Relaxed structures from a DFT study of these cases:
- a Si dangling bond (backed by three Si) with added H near the interface of HfO2/SiO2 on Si(001) (model 2)
- a Si dangling bond (backed by three Si) near the interface of HfO2/SiO2 on Si(001) (model 2)

They can include metastable forms and reference structures, such as a clean host or a free molecule. Learned potentials proposed many of the starting structures, and made any amorphous part.

A periodic cell (H5Hf33O130Si122, net moment 1 μB), relaxed in r2SCAN:
290
Lattice="10.8885 0 0 0 10.8885 0 -0.2638 -0.329 39.0348" pbc="T T T"
O 7.952 7.987 0.18
O 2.759 8.068 0.231
O 2.661 2.582 0.34
Si 9.023 9.178 0.542
Si 7.351 1.627 0.625
Si 1.664 6.898 0.57
Si 1.573 1.427 0.725
Si 8.971 3.435 0.705
Si 6.841 6.882 0.664
Si 3.853 9.195 0.723
Si 3.744 3.718 0.783
Si 10.788 8.028 1.704
Si 5.462 2.531 1.841
Si 10.768 2.533 1.948
Si 8.033 5.238 1.891
Si 2.674 10.731 2.024
Si 8.089 10.758 2.03
Si 2.618 5.318 2.056
Si 5.371 8.036 2.067
Si 9.492 6.628 3.164
Si 1.213 9.345 3.243
Si 4.094 1.21 3.3
Si 1.209 3.942 3.33
Si 6.694 3.929 3.31
Si 9.51 1.153 3.38
Si 4.016 6.644 3.391
Si 6.7 9.429 3.394
Si 2.664 2.577 4.622
Si 2.587 8.016 4.649
Si 8.143 7.989 4.591
Si 8.086 2.557 4.655
Si 5.353 5.261 4.717
Si 10.765 5.311 4.666
Si 10.835 10.68 4.715
Si 5.338 10.751 4.756
Si 1.313 1.203 6.009
Si 9.425 3.929 6.028
Si 6.783 6.625 5.995
Si 1.259 6.65 6.027
H 6.336 8.488 6.024
Si 9.443 9.336 6.048
Si 3.915 9.39 6.044
Si 6.732 1.222 6.057
Si 3.983 3.917 6.063
Si 5.364 8.045 7.344
Si 5.372 2.573 7.415
Si 10.822 2.563 7.354
Si 2.621 5.299 7.396
Si 8.087 5.274 7.414
Si 10.805 7.99 7.41
Si 2.603 10.746 7.424
Si 8.079 10.724 7.395
Si 4.009 1.197 8.749
Si 9.454 1.211 8.732
Si 1.269 3.925 8.744
Si 6.72 3.944 8.789
Si 3.986 6.648 8.772
Si 9.439 6.637 8.767
Si 1.255 9.364 8.779
Si 6.72 9.356 8.755
Si 2.656 2.574 10.082
Si 8.133 2.597 10.122
Si 5.348 5.3 10.142
Si 10.782 5.266 10.114
Si 2.632 8.024 10.149
Si 8.072 7.992 10.122
Si 5.355 10.71 10.099
Si 10.749 10.702 10.113
Si 1.261 1.198 11.371
Si 6.757 1.186 11.394
Si 4.007 3.91 11.487
Si 1.224 6.637 11.464
Si 6.725 6.651 11.509
Si 9.393 9.348 11.519
Si 4.013 9.388 11.514
Si 9.467 3.954 11.565
Si 2.581 -0.102 12.773
Si 0.015 2.532 12.815
Si 5.436 2.509 12.769
Si 2.598 5.285 12.796
Si 8.029 10.754 12.848
Si 8.044 5.305 12.937
Si 5.416 8.05 12.88
Si 10.736 7.956 12.873
Si 9.486 1.196 14.125
Si 3.963 1.266 14.105
Si 3.999 6.639 14.105
Si 1.255 9.374 14.109
Si 1.363 3.866 14.24
Si 6.718 3.825 14.252
Si 6.66 9.497 14.335
Si 9.339 6.703 14.376
Si 4.951 4.911 15.333
Si 3.381 3.132 15.442
Si 10.532 4.94 15.398
Si 2.802 8.183 15.381
Si 10.645 10.554 15.453
Si 8.369 2.669 15.552
Si 4.869 10.557 15.559
Si 8.274 8.478 15.711
O 9.416 3.868 15.921
O 3.867 9.308 15.922
O 9.523 9.487 16.034
H 0.407 0.304 16.63
O 0.442 5.342 16.74
O 2.082 7.476 16.657
H 5.254 5.261 16.751
O 5.045 0.416 17.009
O 8.039 1.896 16.952
O 3.784 2.727 17.013
O 7.554 8.332 17.195
Si 1.183 6.487 17.544
Si 4.639 1.701 17.928
O 0.013 7.366 18.224
Si 7.597 1.469 18.455
O 7.551 10.72 18.524
O 6.077 2.084 18.619
O 2.132 5.651 18.565
Si 7.575 9.108 18.628
O 3.881 7.467 19.113
O 3.583 1.508 19.173
O 8.899 8.63 19.437
O 4.192 9.989 19.442
O 6.334 8.528 19.531
O 8.643 2.041 19.56
Si 10.343 7.913 19.625
Si 3.069 6.209 19.74
Si 4.763 8.561 19.914
Si 3.636 0.351 20.271
O 4.181 5.189 20.276
O 0.579 8.788 20.32
O 10.465 3.82 20.588
O 9.959 6.608 20.58
Si 9.645 2.412 20.819
O 6.789 5.808 20.796
O 2.02 6.585 20.948
O 2.224 -0.108 20.974
O 10.729 1.165 21.007
Si 5.42 5.13 21.314
O 4.571 0.715 21.524
O 4.267 8.387 21.468
O 5.568 3.578 21.7
Hf 8.265 6.719 21.727
O 6.981 10.487 21.729
Hf 0.253 5.26 21.842
Hf 1.951 8.531 21.759
Si 1.01 0.563 21.94
O 8.775 2.463 22.198
O 9.12 8.658 22.239
Si 5.699 0.244 22.538
O 6.837 7.983 22.668
Si 7.722 9.384 22.675
O 0.669 10.04 22.717
O 9.206 5.459 22.841
O 5.085 5.781 22.823
O 1.661 1.606 22.941
O 0.571 7.385 23.005
O 0.008 3.733 23.083
O 2.049 5.046 23.151
O 6.105 1.513 23.476
Hf 5.413 3.533 23.639
Hf 4.929 7.737 23.647
O 2.926 8.222 23.565
O 5.41 10.011 23.71
Hf 9.127 3.347 23.937
Hf 1.635 3.215 24.142
Hf 10.367 8.893 24.066
O 8.175 10.097 24.057
O 3.691 2.79 24.325
O 7.208 4.005 24.289
Hf 1.96 6.585 24.497
O 8.949 7.753 25.01
Hf 6.707 0.382 25.237
O -0.112 2.431 25.226
O 3.824 6.547 25.192
O 8.278 1.872 25.28
O 6.155 7.51 25.308
O 0.65 5.244 25.368
O 0.097 10.281 25.442
O 0.659 7.851 25.649
O 5.221 4.345 25.875
O 9.105 4.495 25.936
Hf 9.971 6.355 26.141
O 5.845 1.931 26.165
O 2.066 3.365 26.16
Hf 9.819 0.848 26.297
Hf 3.922 2.685 26.436
Hf 7.182 3.592 26.408
Hf 7.484 8.552 26.495
O 5.733 10.015 26.457
O 8.231 10.476 26.546
Hf 5.17 6.261 26.764
Hf 0.239 3.724 27.039
O 3.313 0.888 27.198
Hf 1.23 9.463 27.177
O 3.105 8.723 27.292
O 6.856 5.228 27.538
O 8.95 7.541 27.513
O 9.734 2.342 27.692
O 0.058 0.064 27.902
O -0.149 5.572 27.883
O 6.232 7.754 27.876
Hf 4.522 10.069 28.148
O 3.82 6.107 28.244
O 7.252 2.79 28.312
O 3.861 3.381 28.343
O 1.122 2.7 28.53
O 0.755 8.066 28.514
O 6.467 10.067 29.105
Hf 2.835 1.72 29.156
Hf 2.731 7.613 29.246
O 2.363 10.227 29.185
Hf 9.928 7.128 29.313
O 4.644 0.829 29.376
Hf 10.484 1.382 29.454
Hf 7.171 4.484 29.532
O 8.61 0.72 29.619
Hf 6.615 1.259 29.565
O 4.419 8.569 29.674
O 8.882 5.434 29.751
Hf 6.37 8.077 29.933
Hf 4.107 4.66 30.005
O 5.903 5.985 30
O 8.513 8.378 30.111
O 5.671 3.16 30.27
O 1.428 1.239 30.521
O 2.693 5.955 30.508
O 2.906 3.167 30.825
O 10.491 10.416 30.793
O 10.465 2.845 31.046
O -0.161 6.446 31.017
O 1.866 8.207 31.053
Hf 1.624 10.177 31.182
Hf 8.513 10.281 31.237
O 7.85 3.806 31.381
O 7.03 1.094 31.503
Hf 9.698 4.718 31.578
O 6.747 9.206 31.684
Hf 1.363 2.703 32.03
O 3.376 10.411 32.046
O 4.933 4.691 32.147
Hf 1.562 6.523 32.245
Hf 6.158 2.846 32.326
O 0.809 4.579 32.483
O 5.419 7.38 32.551
O 1.11 0.71 32.915
O 4.736 1.58 32.928
Si 4.757 5.982 33.142
Si 6.178 8.709 33.128
O 8.854 10.327 33.21
Si 4.19 0.118 33.296
O 9.009 5.398 33.284
O 3.198 6.256 33.351
O 0.593 7.615 33.579
O 5.264 9.875 33.77
O 6.608 3.331 34.178
O 7.405 8.411 34.153
Si 1.657 0.904 34.427
O 1.585 2.604 34.374
O 5.626 5.764 34.476
O 3.143 0.326 34.561
Si 8.55 9.524 34.583
Si 9.255 5.157 34.85
O 10.195 3.819 34.994
Si 0.053 7.653 35.085
Si 6.421 4.55 35.197
O 9.917 8.905 35.217
Si 0.807 3.567 35.517
O 10.062 6.367 35.521
O 0.742 0.393 35.642
O 1.646 4.903 35.739
O 7.892 5.002 35.695
O 7.899 10.39 35.808
O 1.352 7.553 36.09
O 5.505 4.255 36.495
Si 1.948 6.172 36.723
O 0.736 2.668 36.859
O 3.566 6.184 36.905
Si 0.224 1.131 36.999
O 9.512 1.09 37.091
Si 8.342 -0.022 37.284
Si 4.693 5.186 37.533
O 7.111 0.672 38.105
O 1.169 5.882 38.133
O 8.988 9.647 38.162
O 0.848 0.456 38.321
H 9.084 3.496 38.355
O 5.761 6.061 38.377
O 3.929 4.121 38.453
H 4.224 9.466 38.556

A periodic cell (H5Hf33O130Si122, net moment 1 μB), relaxed in r2SCAN:
290
Lattice="10.8885 0 0 0 10.8885 0 -0.2638 -0.329 39.0348" pbc="T T T"
O 7.952 7.989 0.182
O 2.747 8.075 0.232
O 2.668 2.583 0.348
Si 9.023 9.18 0.541
Si 7.357 1.64 0.623
Si 1.664 6.897 0.584
Si 1.577 1.429 0.727
Si 8.976 3.445 0.705
Si 6.839 6.883 0.662
Si 3.847 9.196 0.722
Si 3.748 3.72 0.795
Si 10.783 8.026 1.711
Si 5.467 2.534 1.851
Si 10.772 2.538 1.946
Si 8.027 5.24 1.892
Si 2.674 10.731 2.027
Si 8.094 10.768 2.022
Si 2.63 5.321 2.073
Si 5.366 8.037 2.063
Si 9.471 6.636 3.167
Si 1.215 9.342 3.245
Si 4.093 1.21 3.304
Si 1.208 3.947 3.335
Si 6.7 3.93 3.324
Si 9.52 1.15 3.375
Si 4.035 6.644 3.41
Si 6.693 9.447 3.37
Si 8.091 2.544 4.649
Si 2.668 2.584 4.628
Si 8.132 8.024 4.564
Si 5.379 5.267 4.744
Si 10.754 5.312 4.669
Si 2.588 8.01 4.651
Si 10.846 10.685 4.717
Si 5.34 10.752 4.755
Si 1.327 1.201 6.014
Si 9.431 3.903 6.022
Si 1.255 6.645 6.028
Si 9.443 9.339 6.034
Si 3.925 9.376 6.038
Si 6.733 1.22 6.058
Si 3.99 3.921 6.071
Si 6.823 6.736 6.086
H 7.711 7.609 7.138
Si 10.82 2.544 7.359
Si 5.366 2.561 7.419
Si 8.094 5.226 7.415
Si 2.607 5.287 7.399
Si 5.282 8.014 7.386
Si 10.79 7.978 7.406
Si 2.615 10.732 7.422
Si 8.066 10.709 7.391
Si 9.442 1.195 8.733
Si 1.26 3.911 8.75
Si 6.685 9.341 8.739
Si 4.005 1.188 8.755
Si 6.712 3.925 8.797
Si 3.962 6.64 8.779
Si 9.434 6.609 8.764
Si 1.249 9.351 8.772
Si 2.65 2.564 10.085
Si 8.13 2.583 10.129
Si 5.341 5.293 10.142
Si 10.782 5.255 10.123
Si 8.058 7.977 10.101
Si 5.352 10.708 10.104
Si 10.744 10.69 10.109
Si 2.62 8.015 10.158
Si 1.253 1.186 11.37
Si 6.751 1.179 11.402
Si 4.001 3.902 11.488
Si 1.219 6.625 11.473
Si 6.72 6.643 11.506
Si 9.38 9.332 11.507
Si 4.008 9.383 11.515
Si 9.464 3.943 11.568
Si 0.01 2.519 12.817
Si 5.43 2.504 12.772
Si 2.595 5.276 12.801
Si 8.024 10.74 12.846
Si 2.574 10.778 12.773
Si 8.037 5.296 12.935
Si 10.725 7.946 12.87
Si 5.41 8.04 12.879
Si 9.481 1.182 14.125
Si 3.955 1.26 14.105
Si 3.996 6.63 14.107
Si 1.246 9.364 14.105
Si 1.358 3.855 14.241
Si 6.712 3.818 14.254
Si 6.654 9.487 14.334
Si 9.331 6.692 14.374
Si 4.947 4.904 15.338
Si 3.376 3.125 15.444
Si 10.526 4.929 15.395
Si 2.795 8.174 15.377
Si 10.638 10.541 15.454
Si 8.362 2.657 15.55
Si 4.862 10.549 15.556
Si 8.267 8.466 15.71
O 9.411 3.855 15.918
O 3.857 9.302 15.919
O 9.517 9.474 16.036
H 0.401 0.29 16.631
O 0.432 5.333 16.738
O 2.074 7.466 16.653
H 5.249 5.253 16.756
O 5.04 0.407 17.007
O 8.033 1.885 16.95
O 3.78 2.719 17.014
O 7.547 8.319 17.195
Si 1.177 6.477 17.54
Si 4.634 1.691 17.927
O 0.008 7.357 18.222
Si 7.592 1.457 18.453
O 7.544 10.708 18.521
O 6.072 2.072 18.619
O 2.127 5.639 18.558
Si 7.568 9.096 18.627
O 3.873 7.458 19.107
O 3.576 1.497 19.171
O 8.892 8.619 19.437
O 4.188 9.98 19.438
O 6.327 8.516 19.529
O 8.639 2.027 19.558
Si 10.337 7.903 19.622
Si 3.064 6.198 19.733
Si 4.755 8.551 19.909
Si 3.631 0.34 20.268
O 4.178 5.18 20.269
O 0.572 8.779 20.318
O 10.458 3.808 20.584
O 9.954 6.598 20.577
Si 9.64 2.399 20.816
O 6.786 5.798 20.791
O 2.015 6.573 20.942
O 2.219 -0.12 20.971
O 10.726 1.154 21.007
Si 5.416 5.12 21.308
O 4.566 0.706 21.52
O 4.257 8.376 21.462
O 5.565 3.568 21.692
Hf 8.26 6.708 21.724
O 6.976 10.477 21.734
Hf 0.247 5.247 21.837
Hf 1.947 8.518 21.752
Si 1.007 0.55 21.939
O 8.769 2.448 22.195
O 9.111 8.651 22.243
Si 5.69 0.232 22.538
O 6.827 7.968 22.662
Si 7.709 9.369 22.679
O 0.665 10.027 22.715
O 9.2 5.446 22.835
O 5.079 5.767 22.818
O 1.66 1.592 22.94
O 0.566 7.37 22.997
O 0.002 3.719 23.078
O 2.043 5.031 23.144
O 6.095 1.502 23.475
Hf 5.411 3.529 23.631
Hf 4.921 7.729 23.643
O 2.917 8.208 23.559
O 5.393 9.997 23.704
Hf 9.122 3.332 23.934
Hf 1.627 3.202 24.139
Hf 10.367 8.875 24.06
O 8.146 10.07 24.073
O 3.688 2.79 24.324
O 7.204 3.994 24.284
Hf 1.957 6.57 24.491
O 8.946 7.733 24.999
Hf 6.7 0.381 25.24
O -0.117 2.416 25.221
O 3.817 6.539 25.192
O 8.276 1.862 25.281
O 6.146 7.512 25.302
O 0.646 5.226 25.363
O 0.085 10.26 25.441
O 0.653 7.831 25.64
O 5.219 4.356 25.869
O 9.098 4.483 25.93
Hf 9.968 6.341 26.137
O 5.838 1.939 26.156
O 2.059 3.35 26.159
Hf 9.819 0.835 26.299
Hf 3.928 2.713 26.426
Hf 7.177 3.593 26.405
Hf 7.497 8.549 26.473
O 5.725 10.024 26.459
O 8.23 10.474 26.553
Hf 5.165 6.275 26.768
Hf 0.231 3.712 27.036
O 3.336 0.932 27.249
Hf 1.221 9.43 27.179
O 3.113 8.747 27.255
O 6.846 5.225 27.541
O 8.954 7.534 27.504
O 9.738 2.326 27.695
O 0.077 0.057 27.9
O -0.167 5.549 27.878
O 6.254 7.758 27.861
Hf 4.51 10.09 28.148
O 7.245 2.784 28.309
O 3.877 3.45 28.335
O 3.829 6.162 28.263
O 1.122 2.716 28.539
O 0.748 8.017 28.496
O 6.476 10.092 29.09
Hf 2.882 1.828 29.172
O 2.338 10.068 29.2
Hf 9.932 7.108 29.311
Hf 2.727 7.682 29.277
O 4.621 0.818 29.43
Hf 10.51 1.373 29.456
Hf 7.173 4.477 29.529
O 8.618 0.747 29.643
Hf 6.611 1.257 29.576
O 4.453 8.588 29.672
O 8.884 5.419 29.755
Hf 6.4 8.097 29.906
Hf 4.128 4.737 30.013
O 5.931 6.008 30.006
O 8.542 8.397 30.096
O 5.659 3.176 30.268
O 1.489 1.235 30.503
O 2.713 6.005 30.533
O 2.907 3.232 30.82
O 10.504 10.447 30.799
O -0.16 6.422 31.018
O 10.49 2.83 31.052
O 1.828 8.206 31.092
Hf 1.634 10.175 31.192
Hf 8.526 10.291 31.243
O 7.852 3.787 31.377
O 7.011 1.09 31.514
Hf 9.701 4.699 31.584
O 6.771 9.187 31.68
Hf 1.384 2.707 32.032
O 4.945 4.725 32.146
O 3.384 10.377 32.064
Hf 6.143 2.856 32.321
Hf 1.554 6.514 32.267
O 0.807 4.568 32.499
O 5.38 7.414 32.599
O 1.129 0.722 32.915
O 4.685 1.61 32.892
Si 6.184 8.729 33.133
Si 4.749 5.998 33.165
O 8.867 10.33 33.215
Si 4.194 0.133 33.291
O 9.009 5.377 33.289
O 3.184 6.237 33.38
O 0.577 7.597 33.599
O 5.311 9.934 33.763
O 6.582 3.32 34.18
O 7.407 8.42 34.159
Si 1.671 0.91 34.431
O 1.597 2.609 34.383
O 5.628 5.763 34.491
O 3.156 0.333 34.566
Si 8.553 9.529 34.589
Si 9.25 5.142 34.858
O 10.199 3.81 35.005
Si 0.038 7.643 35.103
Si 6.411 4.538 35.204
O 9.913 8.904 35.232
Si 0.813 3.566 35.525
O 10.042 6.36 35.535
O 0.75 0.394 35.641
O 1.642 4.905 35.749
O 7.887 4.973 35.699
O 7.903 10.403 35.809
O 1.336 7.547 36.112
O 5.494 4.246 36.502
Si 1.944 6.17 36.738
O 0.748 2.665 36.866
O 3.562 6.185 36.914
Si 0.234 1.129 37.001
O 9.522 1.091 37.097
Si 8.347 -0.015 37.286
Si 4.692 5.187 37.538
O 7.117 0.683 38.105
O 1.171 5.87 38.151
O 8.988 9.649 38.161
O 0.859 0.453 38.322
H 9.089 3.51 38.356
O 5.767 6.064 38.37
O 3.932 4.13 38.47
H 4.219 9.464 38.554

A periodic cell (H5Hf33O130Si122, net moment 1 μB), relaxed in r2SCAN:
290
Lattice="10.8885 0 0 0 10.8885 0 -0.2638 -0.329 39.0348" pbc="T T T"
O 7.963 7.977 0.177
O 2.789 8.061 0.213
O 2.658 2.58 0.336
Si 9.036 9.167 0.533
Si 7.356 1.607 0.607
Si 1.69 6.895 0.558
Si 1.575 1.421 0.723
Si 8.976 3.421 0.691
Si 6.849 6.872 0.656
Si 3.868 9.194 0.723
Si 3.751 3.708 0.775
Si 10.812 8.02 1.683
Si 5.464 2.491 1.809
Si 10.772 2.527 1.946
Si 8.037 5.224 1.877
Si 2.674 10.721 2.024
Si 8.102 10.747 2.022
Si 2.634 5.314 2.051
Si 5.382 8.028 2.065
Si 9.51 6.625 3.133
Si 1.219 9.333 3.245
Si 4.097 1.197 3.297
Si 1.218 3.94 3.324
Si 6.698 3.879 3.268
Si 9.52 1.14 3.376
Si 4.033 6.636 3.393
Si 6.707 9.423 3.388
Si 8.193 8.004 4.545
Si 8.096 2.547 4.643
Si 2.667 2.576 4.622
Si 5.362 5.192 4.661
Si 10.768 5.309 4.659
Si 2.599 8.005 4.653
Si 10.843 10.676 4.716
Si 5.355 10.751 4.754
Si 7.004 6.404 5.767
Si 1.307 1.214 6.013
Si 9.444 3.909 6.02
Si 1.253 6.653 6.027
Si 3.884 9.434 6.035
Si 6.734 1.232 6.056
Si 3.984 3.917 6.066
Si 9.446 9.34 6.05
H 6.034 7.349 6.66
Si 5.368 2.577 7.419
Si 10.821 2.556 7.353
Si 8.128 5.241 7.408
Si 2.609 5.302 7.394
Si 10.803 7.999 7.414
Si 8.07 10.729 7.389
Si 2.594 10.772 7.429
Si 5.072 8.252 7.622
Si 9.438 1.219 8.736
Si 1.253 3.935 8.748
Si 4 1.214 8.76
Si 6.709 3.962 8.784
Si 3.902 6.653 8.839
Si 9.427 6.654 8.763
Si 1.249 9.378 8.784
Si 6.703 9.418 8.802
Si 2.643 2.593 10.088
Si 8.118 2.615 10.123
Si 5.338 5.318 10.145
Si 10.765 5.284 10.119
Si 8.055 8.004 10.119
Si 10.735 10.715 10.114
Si 5.342 10.758 10.141
Si 2.584 8.04 10.199
Si 1.246 1.214 11.373
Si 6.74 1.234 11.425
Si 3.988 3.936 11.494
Si 1.179 6.656 11.499
Si 6.708 6.671 11.515
Si 3.996 9.41 11.532
Si 9.37 9.368 11.521
Si 9.45 3.971 11.567
Si 2.562 -0.079 12.785
Si -0.001 2.549 12.817
Si 5.416 2.552 12.791
Si 2.577 5.307 12.805
Si 8.027 5.324 12.944
Si 10.697 7.98 12.894
Si 5.399 8.07 12.889
Si 8.011 10.779 12.854
Si 9.471 1.217 14.131
Si 3.945 1.293 14.115
Si 3.98 6.661 14.112
Si 1.232 9.396 14.118
Si 1.346 3.881 14.244
Si 6.698 3.858 14.274
Si 6.645 9.518 14.34
Si 9.312 6.721 14.392
Si 4.929 4.942 15.354
Si 10.517 4.957 15.401
Si 2.785 8.206 15.385
Si 3.365 3.156 15.457
Si 10.624 10.575 15.466
Si 8.353 2.69 15.56
Si 4.855 10.58 15.562
Si 8.255 8.496 15.72
O 9.402 3.886 15.932
O 3.848 9.334 15.924
O 9.503 9.507 16.045
H 0.384 0.325 16.644
O 0.438 5.359 16.736
O 2.074 7.497 16.666
H 5.221 5.303 16.772
O 5.036 0.436 17.013
O 8.025 1.909 16.955
O 3.774 2.747 17.027
O 7.535 8.347 17.203
Si 1.176 6.502 17.546
Si 4.63 1.717 17.936
O 0.002 7.375 18.225
O 7.54 -0.156 18.531
Si 7.587 1.482 18.46
O 6.067 2.098 18.628
O 2.124 5.661 18.563
Si 7.566 9.121 18.636
O 3.882 7.468 19.115
O 3.574 1.514 19.18
O 8.893 8.642 19.439
O 4.183 9.992 19.44
O 6.329 8.538 19.542
O 8.637 2.051 19.561
Si 10.335 7.921 19.628
Si 3.065 6.212 19.739
Si 4.756 8.567 19.916
Si 3.63 0.353 20.273
O 4.173 5.187 20.274
O 0.574 8.791 20.323
O 10.462 3.823 20.588
O 9.951 6.612 20.579
Si 9.641 2.415 20.819
O 6.782 5.808 20.792
O 2.017 6.589 20.949
O 2.218 -0.107 20.976
O 10.723 1.166 21.005
Si 5.413 5.129 21.311
O 4.567 0.714 21.525
O 4.257 8.394 21.47
O 5.563 3.578 21.697
Hf 8.258 6.717 21.726
O 6.978 10.488 21.731
Hf 0.248 5.263 21.842
Hf 1.947 8.533 21.76
Si 1.003 0.564 21.94
O 8.772 2.463 22.198
O 9.114 8.656 22.239
Si 5.695 0.244 22.539
O 6.831 7.983 22.666
Si 7.718 9.382 22.675
O 0.662 10.041 22.718
O 9.199 5.459 22.839
O 5.08 5.78 22.82
O 1.654 1.607 22.941
O 0.567 7.384 23.004
O 0.004 3.737 23.084
O 2.046 5.046 23.148
O 6.101 1.513 23.477
Hf 5.409 3.533 23.636
Hf 4.925 7.736 23.647
O 2.921 8.223 23.567
O 5.406 10.01 23.711
Hf 9.124 3.346 23.938
Hf 1.631 3.216 24.141
Hf 10.362 8.89 24.064
O 8.171 10.093 24.059
O 3.688 2.788 24.322
O 7.204 4.003 24.288
Hf 1.958 6.583 24.496
O 8.946 7.748 25.009
Hf 6.704 0.379 25.237
O -0.115 2.429 25.224
O 3.822 6.543 25.189
O 8.276 1.869 25.28
O 6.153 7.507 25.305
O 0.649 5.24 25.367
O 0.095 10.277 25.44
O 0.656 7.848 25.649
O 5.218 4.34 25.872
O 9.103 4.492 25.935
Hf 9.969 6.351 26.14
O 5.842 1.925 26.168
O 2.063 3.36 26.159
Hf 9.817 0.844 26.295
Hf 3.919 2.679 26.433
Hf 7.178 3.587 26.406
Hf 7.483 8.548 26.492
O 5.732 10.009 26.456
O 8.23 10.473 26.546
Hf 5.168 6.256 26.761
Hf 0.238 3.72 27.039
O 3.311 0.881 27.195
Hf 1.23 9.458 27.174
O 3.104 8.717 27.289
O 6.853 5.222 27.537
O 8.949 7.536 27.511
O 9.735 2.337 27.692
O 0.059 0.059 27.899
O -0.15 5.567 27.881
O 6.231 7.747 27.873
Hf 4.522 10.062 28.146
O 3.819 6.1 28.24
O 7.254 2.785 28.31
O 3.861 3.374 28.34
O 1.122 2.695 28.529
O 0.756 8.062 28.512
O 6.467 10.06 29.103
Hf 2.835 1.712 29.153
Hf 2.731 7.606 29.242
O 2.365 10.221 29.183
Hf 9.93 7.121 29.31
O 4.645 0.823 29.371
Hf 10.485 1.375 29.452
Hf 7.172 4.477 29.529
O 8.611 0.712 29.613
Hf 6.617 1.252 29.561
O 8.882 5.428 29.748
O 4.42 8.561 29.671
Hf 6.371 8.068 29.929
Hf 4.108 4.652 30.002
O 5.903 5.978 29.998
O 8.514 8.37 30.108
O 5.672 3.152 30.267
O 1.429 1.231 30.519
O 2.695 5.947 30.504
O 2.908 3.159 30.823
O 10.493 10.408 30.787
O 10.466 2.836 31.045
O -0.158 6.436 31.012
O 1.867 8.199 31.049
Hf 1.626 10.168 31.18
Hf 8.514 10.271 31.229
O 7.852 3.798 31.378
O 7.032 1.085 31.498
Hf 9.7 4.71 31.574
O 6.748 9.196 31.679
Hf 1.365 2.694 32.028
O 3.379 10.4 32.042
O 4.936 4.681 32.144
Hf 1.566 6.512 32.24
Hf 6.161 2.837 32.323
O 0.812 4.57 32.48
O 5.419 7.369 32.551
O 1.113 0.698 32.912
O 4.739 1.571 32.924
Si 4.759 5.971 33.14
Si 6.181 8.698 33.124
O 8.86 10.315 33.202
Si 4.194 0.108 33.292
O 9.014 5.39 33.28
O 3.2 6.244 33.349
O 0.596 7.607 33.572
O 5.269 9.866 33.767
O 7.411 8.399 34.146
O 6.614 3.32 34.175
Si 1.662 0.892 34.423
O 1.589 2.592 34.369
O 5.629 5.751 34.475
O 3.148 0.316 34.557
Si 8.557 9.51 34.573
Si 9.261 5.148 34.846
O 10.2 3.808 34.989
Si 0.059 7.642 35.078
Si 6.427 4.539 35.194
O 9.923 8.894 35.211
Si 0.812 3.557 35.512
O 10.07 6.356 35.517
O 0.75 0.381 35.64
O 1.651 4.892 35.731
O 7.898 4.994 35.69
O 7.906 10.378 35.797
O 1.361 7.543 36.08
O 5.517 4.242 36.495
Si 1.959 6.162 36.711
O 0.742 2.657 36.853
O 3.577 6.172 36.887
Si 0.23 1.121 36.995
O 9.518 1.077 37.083
Si 8.352 -0.038 37.272
Si 4.701 5.178 37.525
O 7.117 0.651 38.091
O 1.188 5.874 38.125
O 8.999 9.633 38.151
O 0.851 0.447 38.319
H 9.096 3.479 38.343
O 3.933 4.116 38.447
O 5.764 6.058 38.37
H 4.246 9.478 38.567
